Relaxed structures: Cmc21 Si2N2O(010) on P63/mmc BN(0001)

1 cell of Si2N2O(010) on 8 of BN(0001), with [001] along [11-20]; the film is strained by +3.2% and −2.3% in the plane and −0.1% along its normal. The learned potential PET-MAD placed the film on the substrate, for up to three pairs of terminations. DFT then relaxed up to 6 Å on each side of the interface, with the rest of the substrate held and the rest of the film rigid, and the same atoms of each slab alone.

The interface (48 B, 76 N, 14 O and 28 Si atoms), relaxed in r2SCAN+rVV10:
166
Lattice="5.0046 0 0 0 8.6682 0 0 0 50.4" pbc="T T F"
N 1.268 0.723 6.845
N 3.77 0.723 6.845
B 0.017 1.445 6.845
B 2.519 1.445 6.845
N 0.017 2.89 6.845
N 2.519 2.89 6.845
B 1.268 3.612 6.845
B 3.77 3.612 6.845
N 1.268 5.057 6.845
N 3.77 5.057 6.845
B 0.017 5.779 6.845
B 2.519 5.779 6.845
N 0.017 7.224 6.845
N 2.519 7.224 6.845
B 1.268 7.946 6.845
B 3.77 7.946 6.845
B 1.242 0.713 10.168
B 3.744 0.713 10.168
N 2.493 1.436 10.168
N 4.995 1.436 10.168
B 2.493 2.88 10.168
B 4.995 2.88 10.168
N 1.241 3.603 10.168
N 3.744 3.603 10.168
B 1.242 5.047 10.168
B 3.744 5.047 10.168
N 2.493 5.77 10.168
N 4.995 5.77 10.168
B 2.493 7.214 10.168
B 4.995 7.214 10.168
N 1.241 7.937 10.168
N 3.744 7.937 10.168
N 1.251 0.722 13.537
N 3.753 0.722 13.537
B 0 1.445 13.537
B 2.502 1.445 13.537
N 0 2.889 13.537
N 2.502 2.889 13.537
B 1.251 3.612 13.537
B 3.753 3.612 13.537
N 1.251 5.056 13.537
N 3.753 5.056 13.537
B 0 5.779 13.537
B 2.502 5.779 13.537
N 0 7.223 13.537
N 2.502 7.223 13.537
B 1.251 7.946 13.537
B 3.753 7.946 13.537
B 1.251 0.722 16.772
B 3.753 0.722 16.772
N 0 1.445 16.772
N 2.502 1.445 16.772
B 0 2.889 16.772
B 2.502 2.889 16.772
N 1.251 3.612 16.772
N 3.753 3.612 16.772
B 1.251 5.056 16.772
B 3.753 5.056 16.772
N 0 5.779 16.772
N 2.502 5.779 16.772
B 0 7.223 16.772
B 2.502 7.223 16.772
N 1.251 7.946 16.772
N 3.753 7.946 16.772
N 1.229 0.734 20.104
N 3.732 0.733 20.098
B 2.482 1.456 20.117
B 4.981 1.455 20.109
N 2.48 2.901 20.124
N 4.982 2.9 20.133
B 1.229 3.622 20.124
B 3.731 3.623 20.124
N 1.228 5.067 20.115
N 3.732 5.067 20.104
B 2.481 5.789 20.109
B 4.981 5.788 20.097
N 2.481 7.234 20.091
N 4.982 7.234 20.095
B 1.23 7.957 20.097
B 3.731 7.958 20.095
N 1.254 7.965 23.147
N 2.507 5.765 23.238
B 2.508 7.205 23.231
B 1.283 0.729 23.338
N 2.491 1.482 23.313
B 1.295 5.056 23.448
B 0.002 7.281 23.355
N 3.74 7.939 23.396
B 2.519 2.895 23.554
N 1.252 3.62 23.604
B 0.006 2.906 23.792
N 3.762 3.595 23.764
N 0.077 5.838 23.795
B 3.605 0.693 23.904
N 0.071 1.37 23.956
B 3.658 5.111 24.001
N 3.472 5.571 25.527
N 3.348 0.724 25.577
Si 5.001 0.585 25.73
Si 0.032 6.136 25.673
O 0.464 7.696 25.796
O 2.74 3.251 26.478
Si 2.591 1.67 26.756
Si 2.612 4.833 26.764
N 0.883 1.392 26.917
N 0.929 5.269 26.863
N 3.396 1.4 28.276
N 3.405 5.215 28.26
Si 0.08 1.762 28.411
Si 0.1 4.888 28.368
O 0.338 3.327 28.708
O 2.817 7.642 29.154
Si 2.594 0.529 29.522
Si 2.598 6.083 29.513
N 0.895 5.748 29.643
N 0.894 0.883 29.656
N 3.398 0.855 31.014
N 3.399 5.755 31.011
Si 0.096 0.526 31.149
Si 0.097 6.087 31.151
O 0.341 7.641 31.52
O 2.845 3.305 31.886
Si 2.601 1.752 32.256
Si 2.6 4.859 32.254
N 0.898 1.422 32.391
N 0.899 5.194 32.395
N 3.399 1.421 33.753
N 3.398 5.189 33.756
Si 0.097 1.753 33.893
Si 0.096 4.86 33.89
O 0.341 3.307 34.262
O 2.845 7.639 34.627
Si 2.6 0.525 34.996
Si 2.601 6.087 34.997
N 0.899 0.86 35.137
N 0.898 5.756 35.133
N 3.398 0.855 36.497
N 3.399 5.755 36.495
Si 0.096 0.526 36.632
Si 0.097 6.087 36.635
O 0.341 7.641 37.003
O 2.845 3.305 37.369
Si 2.601 1.752 37.739
Si 2.6 4.859 37.738
N 0.898 1.422 37.875
N 0.899 5.194 37.879
N 3.402 1.388 39.231
N 3.402 5.224 39.23
Si 0.1 1.736 39.377
Si 0.1 4.875 39.379
O 0.305 3.305 39.74
O 2.907 7.639 40.308
Si 2.601 0.542 40.506
Si 2.602 6.069 40.508
N 0.896 0.831 40.606
N 0.897 5.78 40.607
N 3.431 1.049 41.979
N 3.431 5.564 41.981
Si 0.119 0.572 42.175
Si 0.119 6.039 42.177
O 0.137 7.64 42.466
Si 2.417 1.884 43.042
Si 2.417 4.726 43.042
N 0.894 1.496 43.33
N 0.895 5.117 43.333
O 3.036 3.305 43.533

The strained slab of Cmc21 Si2N2O(010) alone (28 N, 14 O and 28 Si atoms), relaxed in r2SCAN+rVV10:
70
Lattice="5.0046 0 0 0 8.6682 0 0 0 32" pbc="T T F"
O 0.511 7.634 6.904
N 3.403 0.81 7.09
N 3.403 5.79 7.089
Si 4.915 0.392 7.395
Si 4.915 6.207 7.395
O 2.614 3.3 7.969
Si 2.618 1.702 8.264
Si 2.618 4.898 8.264
N 0.924 1.217 8.466
N 0.925 5.384 8.467
N 3.395 1.44 9.833
N 3.395 5.16 9.832
Si 0.095 1.732 9.936
Si 0.095 4.869 9.937
O 0.408 3.3 10.136
O 2.817 7.634 10.691
Si 2.6 0.533 11.064
Si 2.6 6.068 11.063
N 0.895 0.881 11.209
N 0.896 5.719 11.211
N 3.397 0.849 12.569
N 3.398 5.749 12.567
Si 0.095 0.52 12.704
Si 0.096 6.081 12.707
O 0.34 7.635 13.075
O 2.843 3.299 13.441
Si 2.6 1.746 13.811
Si 2.599 4.853 13.809
N 0.897 1.416 13.947
N 0.898 5.187 13.95
N 3.398 1.415 15.308
N 3.397 5.183 15.311
Si 0.096 1.746 15.448
Si 0.095 4.854 15.445
O 0.34 3.301 15.817
O 2.843 7.633 16.182
Si 2.599 0.518 16.551
Si 2.6 6.08 16.552
N 0.898 0.853 16.692
N 0.897 5.75 16.688
N 3.398 5.749 18.05
N 3.397 0.849 18.052
Si 0.095 0.52 18.187
Si 0.096 6.081 18.19
O 0.34 7.635 18.559
O 2.843 3.299 18.924
Si 2.6 1.746 19.294
Si 2.599 4.853 19.293
N 0.897 1.416 19.43
N 0.898 5.187 19.434
N 3.4 1.382 20.786
N 3.4 5.218 20.785
Si 0.099 1.73 20.932
Si 0.099 4.868 20.934
O 0.304 3.299 21.295
O 2.906 7.633 21.863
Si 2.6 0.535 22.061
Si 2.601 6.063 22.064
N 0.895 0.824 22.161
N 0.896 5.774 22.162
N 3.43 1.043 23.534
N 3.429 5.558 23.536
Si 0.118 0.566 23.73
Si 0.118 6.033 23.732
O 0.136 7.633 24.021
Si 2.416 1.878 24.597
Si 2.416 4.719 24.597
N 0.893 1.489 24.885
N 0.894 5.111 24.888
O 3.035 3.299 25.088

The interface (48 B, 76 N, 14 O and 28 Si atoms), relaxed in r2SCAN+rVV10:
166
Lattice="5.0046 0 0 0 8.6682 0 0 0 51.84" pbc="T T F"
N 1.268 0.723 6.79
N 3.77 0.723 6.79
B 0.017 1.445 6.79
B 2.519 1.445 6.79
N 0.017 2.89 6.79
N 2.519 2.89 6.79
B 1.268 3.612 6.79
B 3.77 3.612 6.79
N 1.268 5.057 6.79
N 3.77 5.057 6.79
B 0.017 5.779 6.79
B 2.519 5.779 6.79
N 0.017 7.224 6.79
N 2.519 7.224 6.79
B 1.268 7.946 6.79
B 3.77 7.946 6.79
B 1.242 0.713 10.113
B 3.744 0.713 10.113
N 2.493 1.436 10.113
N 4.995 1.436 10.113
B 2.493 2.88 10.113
B 4.995 2.88 10.113
N 1.241 3.603 10.113
N 3.744 3.603 10.113
B 1.242 5.047 10.113
B 3.744 5.047 10.113
N 2.493 5.77 10.113
N 4.995 5.77 10.113
B 2.493 7.214 10.113
B 4.995 7.214 10.113
N 1.241 7.937 10.113
N 3.744 7.937 10.113
N 1.251 0.722 13.482
N 3.753 0.722 13.482
B 0 1.445 13.482
B 2.502 1.445 13.482
N 0 2.889 13.482
N 2.502 2.889 13.482
B 1.251 3.612 13.482
B 3.753 3.612 13.482
N 1.251 5.056 13.482
N 3.753 5.056 13.482
B 0 5.779 13.482
B 2.502 5.779 13.482
N 0 7.223 13.482
N 2.502 7.223 13.482
B 1.251 7.946 13.482
B 3.753 7.946 13.482
B 1.251 0.722 16.718
B 3.753 0.722 16.718
N 0 1.445 16.718
N 2.502 1.445 16.718
B 0 2.889 16.718
B 2.502 2.889 16.718
N 1.251 3.612 16.718
N 3.753 3.612 16.718
B 1.251 5.056 16.718
B 3.753 5.056 16.718
N 0 5.779 16.718
N 2.502 5.779 16.718
B 0 7.223 16.718
B 2.502 7.223 16.718
N 1.251 7.946 16.718
N 3.753 7.946 16.718
N 1.243 0.751 20.059
N 3.746 0.751 20.059
B 2.494 1.473 20.063
B 4.997 1.473 20.061
N 2.494 2.918 20.068
N 4.997 2.918 20.071
B 1.243 3.64 20.069
B 3.745 3.64 20.069
N 1.243 5.085 20.067
N 3.745 5.085 20.067
B 2.494 5.807 20.063
B 4.997 5.807 20.061
N 2.494 7.252 20.055
N 4.997 7.252 20.057
B 1.243 7.974 20.057
B 3.745 7.974 20.057
B 2.467 7.28 23.35
N 1.218 8.004 23.311
N 3.718 8.003 23.346
B 1.221 0.776 23.379
B 3.711 0.777 23.396
N 2.466 1.504 23.374
B 2.467 2.945 23.447
B 1.221 5.114 23.445
N 2.466 5.835 23.377
B 4.971 7.288 23.372
N 4.969 1.497 23.485
B 4.968 2.949 23.482
N 1.215 3.669 23.473
N 3.718 3.669 23.472
B 3.712 5.114 23.454
N 4.97 5.84 23.486
O 0.315 7.837 26.075
N 3.128 0.901 26.609
N 3.129 6.098 26.606
Si 4.678 0.522 26.727
Si 4.68 6.477 26.718
N 0.645 1.111 27.948
N 0.645 5.885 27.942
Si 2.35 0.703 28.078
Si 2.351 6.291 28.074
O 2.375 7.83 28.62
O 0.084 3.498 28.863
Si 4.816 1.959 29.229
Si 4.816 5.038 29.225
N 3.126 5.384 29.349
N 3.127 1.61 29.352
N 0.622 1.595 30.708
N 0.622 5.4 30.705
Si 2.324 1.937 30.848
Si 2.323 5.057 30.846
O 2.544 3.497 31.218
O 0.055 7.83 31.592
Si 4.822 0.715 31.959
Si 4.822 6.277 31.96
N 3.12 1.05 32.1
N 3.12 5.946 32.096
N 0.615 1.045 33.46
N 0.616 5.945 33.458
Si 2.317 0.716 33.595
Si 2.318 6.277 33.598
O 2.562 7.831 33.966
O 0.061 3.495 34.332
Si 4.822 1.942 34.702
Si 4.822 5.049 34.701
N 3.12 1.612 34.838
N 3.12 5.384 34.842
N 0.616 1.611 36.199
N 0.615 5.379 36.202
Si 2.318 1.943 36.34
Si 2.317 5.05 36.337
O 2.562 3.497 36.708
O 0.061 7.829 37.073
Si 4.822 0.715 37.442
Si 4.822 6.277 37.444
N 3.12 1.05 37.583
N 3.12 5.946 37.579
N 0.615 1.045 38.944
N 0.616 5.945 38.941
Si 2.317 0.716 39.078
Si 2.318 6.277 39.081
O 2.562 7.831 39.45
O 0.038 3.495 39.808
Si 4.82 1.939 40.186
Si 4.822 5.052 40.184
N 3.12 1.602 40.325
N 3.122 5.391 40.327
N 0.622 1.621 41.68
N 0.622 5.374 41.678
Si 2.312 1.959 41.807
Si 2.312 5.034 41.806
O 2.592 3.497 42.177
O 4.896 7.831 42.377
Si 4.854 0.698 42.939
Si 4.856 6.296 42.939
N 3.147 1.086 43.075
N 3.149 5.906 43.076
Si 2.177 0.492 44.292
Si 2.18 6.5 44.295
N 0.63 0.876 44.407
N 0.632 6.114 44.405
O 2.819 7.831 45.004

The strained slab of Cmc21 Si2N2O(010) alone (28 N, 14 O and 28 Si atoms), relaxed in r2SCAN+rVV10:
70
Lattice="5.0046 0 0 0 8.6682 0 0 0 32" pbc="T T F"
O 0.313 7.824 6.514
N 3.139 0.885 7.1
N 3.139 6.096 7.1
Si 4.683 0.49 7.22
Si 4.683 6.49 7.219
N 0.652 1.086 8.436
N 0.652 5.893 8.435
Si 2.361 0.693 8.567
Si 2.361 6.287 8.566
O 2.392 7.824 9.121
O 0.097 3.489 9.336
Si 4.823 1.951 9.709
Si 4.823 5.028 9.708
N 3.133 1.609 9.836
N 3.134 5.37 9.834
N 0.628 1.59 11.19
N 0.627 5.389 11.189
Si 2.329 1.932 11.331
Si 2.329 5.048 11.329
O 2.55 3.49 11.707
O 0.061 7.823 12.071
Si 4.827 0.708 12.439
Si 4.828 6.27 12.441
N 3.126 1.043 12.58
N 3.125 5.94 12.576
N 0.621 1.038 13.941
N 0.622 5.939 13.938
Si 2.323 0.71 14.075
Si 2.324 6.27 14.078
O 2.568 7.825 14.447
O 0.067 3.488 14.812
Si 4.828 1.936 15.182
Si 4.827 5.042 15.181
N 3.125 1.606 15.318
N 3.126 5.377 15.322
N 0.622 1.605 16.68
N 0.621 5.372 16.682
Si 2.324 1.936 16.82
Si 2.323 5.044 16.817
O 2.568 3.491 17.189
O 0.067 7.822 17.554
Si 4.827 0.708 17.923
Si 4.828 6.27 17.924
N 3.126 1.043 18.064
N 3.125 5.94 18.06
N 0.621 1.038 19.424
N 0.622 5.939 19.422
Si 2.323 0.71 19.559
Si 2.324 6.27 19.562
O 2.568 7.825 19.93
O 0.044 3.488 20.288
Si 4.826 1.932 20.667
Si 4.827 5.045 20.665
N 3.126 1.595 20.806
N 3.128 5.385 20.807
N 0.627 1.614 22.16
N 0.628 5.367 22.159
Si 2.318 1.952 22.288
Si 2.318 5.027 22.287
O 2.598 3.49 22.657
O 4.902 7.824 22.857
Si 4.86 0.692 23.42
Si 4.861 6.289 23.419
N 3.153 1.079 23.555
N 3.155 5.9 23.556
Si 2.183 0.485 24.772
Si 2.186 6.493 24.775
N 0.635 0.87 24.888
N 0.638 6.107 24.885
O 2.825 7.824 25.484
